Relaxed structures from a DFT study of an O vacancy holding one H in amorphous Ga-Zn oxide (Ga:Zn = 2:1)

They can include metastable forms and reference structures, such as a clean host or a free molecule. Learned potentials proposed many of the starting structures, and made any amorphous part.

A periodic cell (Ga48HO95Zn24, charge +1), relaxed in HSE06:
168
Lattice="12.7882 0 0 0 12.7882 0 0 0 12.7882" pbc="T T T"
O 12.466 1.571 0.053
Ga 2.275 7.673 0.121
Ga 10.476 10.432 0.055
Ga 5.64 3.436 0.2
O 8.876 6.45 0.172
O 8.539 10.247 0.209
O 5.986 5.293 0.357
O 0.887 6.477 0.541
O 7.007 2.261 0.578
Zn 7.074 6.924 0.696
O 11.221 12.012 0.744
O 3.669 0.741 0.848
Zn 4.961 9.093 0.802
Ga 0.134 0.031 0.97
Ga 11.882 3.178 1.051
O 3.995 7.389 1.109
O 10.949 9.056 1.149
Zn 1.973 4.735 1.151
O 1.575 9.037 1.263
O 7.99 12.769 1.311
Ga 4.318 11.888 1.442
Zn 9.919 0.363 1.635
Zn 12.604 8.132 1.591
O 5.781 10.735 1.578
Ga 7.564 10.989 1.636
Ga 9.593 5.857 1.727
O 10.462 2.152 1.846
O 0.754 3.451 1.833
O 10.854 4.588 1.844
O 4.97 3.307 1.946
Ga 6.997 1.313 2.196
Ga 3.986 1.811 2.334
O 7.42 7.892 2.342
O 8.236 4.739 2.374
Zn 9.349 8.791 2.381
Zn 6.345 4.587 2.565
O 5.388 0.557 2.724
O 2.559 5.663 2.746
Ga 9.464 3.375 2.773
O 0.461 12.724 2.767
Ga 3.96 6.814 2.903
Zn 2.436 9.549 2.897
O 3.23 11.458 2.866
O 9.964 7.083 3.037
O 8.437 10.335 3.089
O 7.942 2.298 3.419
O 0.097 7.397 3.424
O 10.215 12.484 3.44
O 2.758 2.043 3.642
O 5.477 5.989 3.56
O 3.923 8.553 3.55
Zn 0.921 3.037 3.693
Ga 6.904 7.261 3.92
Ga 1.823 12.055 3.884
Ga 11.857 0.138 4.024
Ga 1.321 6.126 4.008
O 1.184 10.332 4.115
Ga 11.267 7.404 4.284
O 12.274 1.882 4.369
Ga 8.927 11.539 4.372
Zn 5.551 12.376 4.468
O 7.498 12.726 4.485
O 9.828 3.648 4.634
O 0.43 4.708 4.739
O 10.892 9.153 4.732
O 7.69 5.997 5.046
Ga 8.222 1.505 5.101
O 2.599 6.619 5.245
Ga 4.547 9.08 5.202
Ga 12.523 10.008 5.151
Ga 3.141 1.677 5.436
Ga 9.288 5.243 5.393
O 5.975 7.901 5.413
O 5.34 10.729 5.351
O 1.972 0.186 5.492
Ga 11.065 2.519 5.53
O 12.158 11.823 5.472
O 4.88 1.106 5.591
O 10.924 6.139 5.574
O 9.871 1.148 5.882
Zn 5.839 5.968 5.883
O 9.311 11.177 6.077
Zn 2.929 4.991 6.259
O 2.578 3.114 6.36
Ga 12.402 5.142 6.399
O 0.148 8.739 6.419
Zn 10.014 9.423 6.543
O 7.406 2.286 6.605
O 3.329 9.104 6.587
Zn 1.883 7.701 6.751
O 11.751 3.461 6.896
Ga 10.559 12.378 6.966
Ga 5.931 1.191 7.096
O 4.756 5.139 7.117
Ga 0.922 12.77 7.09
O 8.998 4.898 7.204
Ga 5.632 10.814 7.223
O 1.259 5.611 7.321
O 12.074 0.81 7.353
H 7.105 7.247 7.607
O 9.432 7.874 7.635
O 6.638 12.343 7.572
O 11.204 10.685 7.654
O 3.946 11.662 7.745
O 1.143 11.101 7.841
Ga 8.383 3.294 7.886
Ga 2.778 10.226 7.991
Ga 12.743 9.596 8.072
O 2.035 0.992 8.249
Zn 2.152 2.927 8.248
O 11.697 5.845 8.159
Ga 9.953 6.168 8.207
Zn 5.148 8.646 8.281
O 4.877 1.658 8.519
Ga 11.778 2.306 8.48
O 6.883 7.386 8.539
O 1.567 8.671 8.612
O 9.849 2.526 8.715
O 3.821 7.277 8.74
Ga 3.632 0.313 8.828
O 9.841 12.518 8.803
Ga 4.363 5.546 8.882
Ga 0.49 5.315 8.974
Ga 8.351 8.505 8.982
O 8.58 10.282 9.036
O 0.375 3.469 9.245
O 7.181 3.659 9.17
Zn 7.397 11.83 9.303
O 3.115 4.25 9.383
O 11.572 9.109 9.44
Ga 10.391 10.699 9.391
O 3.693 9.783 9.728
Zn 7.231 5.446 9.834
Ga 9.35 1.161 9.851
Zn 6.087 2.253 9.935
O 9.117 5.957 9.872
Ga 2.709 8.162 10.021
O 11.977 1.396 10.141
O 7.474 0.835 10.21
O 5.428 5.603 10.425
O 0.833 6.294 10.431
O 3.824 12.576 10.581
Zn 12.59 8.187 10.67
O 8.618 8.388 10.822
O 6.374 10.785 10.835
Ga 4.522 10.909 10.946
Ga 0.212 2.53 11.148
Ga 3.305 3.565 11.075
O 10.78 11.08 11.16
O 2.033 2.28 11.277
O 4.965 2.803 11.424
Ga 9.607 6.91 11.382
O 1.45 8.81 11.444
O 3.443 7.332 11.501
Zn 11.308 0.183 11.556
O 9.657 1.179 11.644
O 11.368 7.029 11.726
Ga 7.402 9.504 11.693
Ga 12.685 5.764 11.943
Zn 2.669 0.586 11.962
O 12.278 4.01 12.08
Ga 4.63 6.086 12.096
Zn 7.865 1.019 12.194
O 6.24 8.288 12.387
O 3.309 4.732 12.496
Zn 1.806 10.364 12.533
O 1.256 12.129 12.532
O 3.843 10.623 12.696

A periodic cell (Ga48HO95Zn24, charge +1), relaxed in r2SCAN:
168
Lattice="12.7882 0 0 0 12.7882 0 0 0 12.7882" pbc="T T T"
O 8.532 10.332 0.05
Ga 10.457 10.407 0.037
O 12.49 1.619 0.071
O 8.854 6.461 0.149
Ga 5.753 3.575 0.263
O 5.97 5.419 0.336
Ga 2.275 7.71 0.253
O 7.144 2.385 0.524
O 0.858 6.522 0.592
O 11.214 12.026 0.617
O 3.666 0.819 0.837
Zn 7.074 6.979 0.807
Ga 0.116 0.057 0.945
Zn 5.001 9.152 0.883
Ga 11.941 3.209 1.059
O 10.953 9.056 1.137
Zn 1.962 4.796 1.222
O 3.996 7.483 1.167
O 7.99 0.051 1.26
O 1.57 9.102 1.312
Ga 4.252 11.928 1.331
Ga 7.622 11.034 1.504
Zn 9.942 0.389 1.563
Zn 12.583 8.139 1.644
Ga 9.632 5.847 1.673
O 10.914 4.592 1.83
O 5.797 10.848 1.776
O 10.525 2.146 1.87
O 0.811 3.451 1.874
O 5.14 3.323 2.03
Ga 7.022 1.445 2.132
Ga 4.041 1.869 2.347
O 8.313 4.716 2.394
O 7.509 7.917 2.412
Zn 9.373 8.763 2.493
O 5.451 0.639 2.695
O 0.479 12.693 2.74
Ga 9.542 3.368 2.815
Zn 6.463 4.624 2.808
O 2.661 5.685 2.808
O 3.261 11.473 2.809
Ga 4.082 6.838 2.934
O 10.13 7.055 2.948
Zn 2.475 9.528 2.942
O 8.515 10.425 2.954
O 0.229 7.408 3.446
O 10.275 12.506 3.385
O 7.979 2.276 3.457
O 5.644 6.155 3.488
O 2.82 2.056 3.674
Zn 0.937 3.055 3.734
O 3.924 8.552 3.657
Zn 5.798 11.831 3.763
Ga 1.863 12.057 3.858
Ga 11.905 0.126 4.026
Ga 1.441 6.156 4.094
Ga 7.103 7.365 4.119
O 1.293 10.333 4.202
Ga 11.37 7.357 4.263
Ga 9.012 11.544 4.318
O 12.325 1.859 4.428
O 7.476 12.602 4.506
O 11.002 9.141 4.586
O 9.906 3.633 4.658
O 0.505 4.719 4.755
H 8.444 8.421 4.867
Ga 8.152 1.424 5.119
O 7.684 5.886 5.149
Ga 12.571 9.968 5.164
O 5.096 10.761 5.156
Ga 4.547 8.966 5.333
Ga 9.332 5.225 5.421
O 2.674 6.67 5.376
O 1.991 0.169 5.483
Ga 3.144 1.653 5.469
O 12.227 11.808 5.485
Ga 11.057 2.442 5.579
O 10.98 6.128 5.575
O 6.043 7.974 5.556
O 4.812 0.893 5.867
O 9.819 1.076 5.881
Zn 9.483 9.101 6.003
O 9.402 11.059 6.004
Zn 3.15 5.023 6.275
O 2.746 3.148 6.392
Ga 12.432 5.104 6.405
O 0.211 8.665 6.404
O 7.42 2.387 6.594
Zn 6.321 6.349 6.611
Ga 5.123 11.876 6.555
O 11.77 3.424 6.917
Zn 1.92 7.568 6.966
O 3.675 8.988 6.958
Ga 10.516 12.305 6.987
Ga 0.845 12.682 7.036
O 9.096 4.88 7.237
O 4.908 5.205 7.224
O 12.014 0.789 7.348
Ga 5.949 1.496 7.258
O 1.295 5.499 7.347
O 9.307 7.805 7.542
O 6.556 12.513 7.515
O 11.309 10.813 7.793
O 1.174 11.029 7.786
Ga 8.414 3.351 7.948
O 3.888 11.665 7.866
Ga 12.647 9.517 8.03
O 1.964 0.989 8.186
Zn 2.102 2.925 8.222
O 11.726 5.845 8.178
Ga 9.986 6.224 8.22
Ga 2.761 10.153 8.153
Ga 11.774 2.268 8.502
O 6.574 7.424 8.504
Zn 4.809 8.237 8.562
O 4.808 1.745 8.659
O 1.475 8.69 8.683
O 9.842 2.493 8.76
O 3.346 6.953 8.799
Ga 8.116 8.399 8.813
O 9.612 12.432 8.768
Ga 3.539 0.387 8.888
Ga 4.281 5.38 8.937
O 8.422 10.187 8.888
Ga 0.492 5.276 8.993
O 7.108 3.727 9.141
Zn 7.381 11.837 9.146
O 0.341 3.436 9.289
O 11.367 8.859 9.278
Ga 10.247 10.507 9.284
O 3.096 4.08 9.45
Zn 7.116 5.591 9.729
O 3.808 9.607 9.695
Ga 9.287 1.1 9.834
O 9.052 5.929 9.828
Zn 6.079 2.349 10.057
Ga 2.249 7.771 10.12
O 7.404 0.876 10.189
O 12.005 1.327 10.156
O 5.34 5.646 10.446
O 0.992 6.242 10.437
O 3.716 12.492 10.582
O 8.547 8.354 10.696
O 6.367 10.803 10.74
Zn 12.226 8.66 10.902
Ga 4.521 10.842 10.873
O 10.904 10.81 11.065
Ga 0.196 2.528 11.168
Ga 3.288 3.543 11.193
O 2.022 2.248 11.305
Ga 9.543 6.899 11.327
Zn 11.335 0.001 11.408
O 1.236 8.814 11.495
O 9.66 0.955 11.61
O 4.977 2.853 11.555
O 11.333 7.053 11.648
O 3.381 7.457 11.572
Ga 7.39 9.497 11.573
Ga 12.705 5.859 11.923
Zn 2.639 0.576 11.974
O 12.342 4.074 12.078
Ga 4.577 6.159 12.113
Zn 7.852 1.016 12.163
O 3.254 4.806 12.535
O 6.26 8.376 12.46
Zn 1.801 10.349 12.536
O 1.252 12.112 12.53
O 3.893 10.632 12.69

A periodic cell (Ga48HO95Zn24, charge +1), relaxed in HSE06:
168
Lattice="12.7882 0 0 0 12.7882 0 0 0 12.7882" pbc="T T T"
Ga 10.455 10.429 0.022
O 12.488 1.607 0.065
O 8.84 6.43 0.142
O 8.53 10.345 0.051
Ga 5.751 3.575 0.273
O 5.948 5.419 0.321
Ga 2.273 7.705 0.255
O 7.138 2.39 0.535
O 0.86 6.514 0.579
O 11.21 12.034 0.633
O 3.69 0.816 0.845
Zn 7.063 6.976 0.791
Zn 4.992 9.159 0.851
Ga 0.111 0.053 0.955
Ga 11.934 3.194 1.053
O 10.955 9.069 1.101
Zn 1.956 4.799 1.23
O 3.977 7.513 1.182
O 7.995 0.056 1.262
O 1.564 9.095 1.309
Ga 4.248 11.922 1.335
Ga 7.623 11.044 1.502
Zn 9.943 0.378 1.604
Zn 12.576 8.148 1.647
Ga 9.612 5.836 1.672
O 10.88 4.568 1.799
O 5.801 10.864 1.776
O 10.537 2.133 1.891
O 0.795 3.453 1.871
O 5.143 3.321 2.038
Ga 7.025 1.445 2.133
Ga 4.054 1.861 2.358
O 8.308 4.709 2.413
O 7.533 7.883 2.41
Zn 9.373 8.761 2.468
O 5.463 0.647 2.713
O 0.475 12.7 2.748
Ga 9.547 3.364 2.812
O 2.659 5.695 2.81
O 3.251 11.474 2.805
Zn 6.458 4.609 2.852
Ga 4.076 6.85 2.932
O 10.171 7.062 2.898
Zn 2.469 9.527 2.943
O 8.516 10.427 2.947
O 0.225 7.403 3.448
O 10.286 12.487 3.411
O 7.986 2.263 3.458
O 5.636 6.161 3.479
O 2.83 2.06 3.675
Zn 0.923 3.053 3.728
O 3.903 8.545 3.683
Zn 5.813 11.825 3.763
Ga 1.856 12.051 3.859
Ga 11.912 0.12 4.044
Ga 1.437 6.157 4.094
Ga 7.101 7.354 4.109
Ga 11.364 7.348 4.25
O 1.277 10.334 4.188
Ga 9.016 11.526 4.325
O 12.321 1.854 4.438
O 7.49 12.59 4.512
O 11.016 9.125 4.6
O 9.906 3.629 4.654
O 0.506 4.722 4.753
H 8.464 8.408 4.849
Ga 8.156 1.413 5.116
O 7.683 5.878 5.138
Ga 12.572 9.967 5.169
O 5.095 10.764 5.159
Ga 4.556 8.972 5.338
Ga 9.328 5.215 5.417
O 2.654 6.668 5.382
O 1.987 0.169 5.479
Ga 3.138 1.651 5.467
O 6.052 7.981 5.54
O 12.244 11.804 5.494
Ga 11.053 2.439 5.58
O 10.973 6.118 5.556
O 4.8 0.889 5.873
O 9.818 1.075 5.882
Zn 9.491 9.088 6.007
O 9.42 11.05 6.008
Zn 3.149 5.024 6.268
O 2.75 3.148 6.385
Ga 12.426 5.101 6.397
O 0.222 8.703 6.431
O 7.416 2.371 6.587
Zn 6.323 6.36 6.604
Ga 5.112 11.875 6.556
O 11.762 3.427 6.911
Zn 1.906 7.58 6.965
O 3.687 8.992 6.963
Ga 10.505 12.314 7
Ga 0.841 12.683 7.039
O 9.08 4.878 7.229
O 4.904 5.219 7.22
O 12.012 0.798 7.344
Ga 5.946 1.484 7.251
O 1.276 5.507 7.345
O 6.547 12.506 7.506
O 9.319 7.804 7.561
O 11.321 10.853 7.823
O 1.191 11.045 7.811
Ga 8.406 3.344 7.934
O 3.889 11.663 7.87
Ga 12.667 9.561 8.05
O 1.971 0.991 8.177
Zn 2.096 2.928 8.213
O 11.709 5.838 8.169
Ga 9.971 6.209 8.216
Ga 2.772 10.149 8.162
Ga 11.769 2.275 8.498
O 6.587 7.435 8.502
Zn 4.812 8.236 8.569
O 4.815 1.728 8.654
O 9.836 2.501 8.744
O 1.49 8.702 8.696
O 3.351 6.951 8.806
Ga 8.131 8.399 8.827
O 9.579 12.455 8.758
Ga 3.536 0.385 8.885
Ga 4.274 5.374 8.927
O 8.444 10.182 8.915
Ga 0.471 5.282 8.984
O 7.106 3.718 9.126
Zn 7.406 11.843 9.128
O 0.34 3.445 9.278
O 11.401 8.911 9.302
Ga 10.26 10.531 9.303
O 3.106 4.068 9.449
Zn 7.114 5.579 9.714
O 3.822 9.612 9.7
Ga 9.275 1.122 9.828
O 9.047 5.929 9.826
O 12.007 1.343 10.145
Zn 6.075 2.344 10.054
Ga 2.264 7.768 10.123
O 7.406 0.882 10.199
O 5.336 5.639 10.426
O 0.965 6.256 10.424
O 3.714 12.491 10.577
O 8.547 8.344 10.707
O 6.372 10.803 10.736
Zn 12.264 8.563 10.886
Ga 4.533 10.853 10.868
O 10.855 10.889 11.067
Ga 0.201 2.524 11.161
Ga 3.289 3.526 11.188
O 2.021 2.238 11.304
Ga 9.533 6.881 11.331
Zn 11.313 0.052 11.43
O 1.257 8.8 11.501
O 9.663 1.038 11.597
O 4.982 2.862 11.559
O 11.324 7.011 11.642
O 3.383 7.436 11.58
Ga 7.402 9.509 11.57
Ga 12.708 5.836 11.923
Zn 2.644 0.569 11.985
O 12.35 4.059 12.075
Ga 4.562 6.121 12.083
Zn 7.867 1.036 12.168
O 3.24 4.79 12.523
O 6.279 8.398 12.466
Zn 1.801 10.345 12.541
O 1.264 12.11 12.564
O 3.9 10.643 12.684
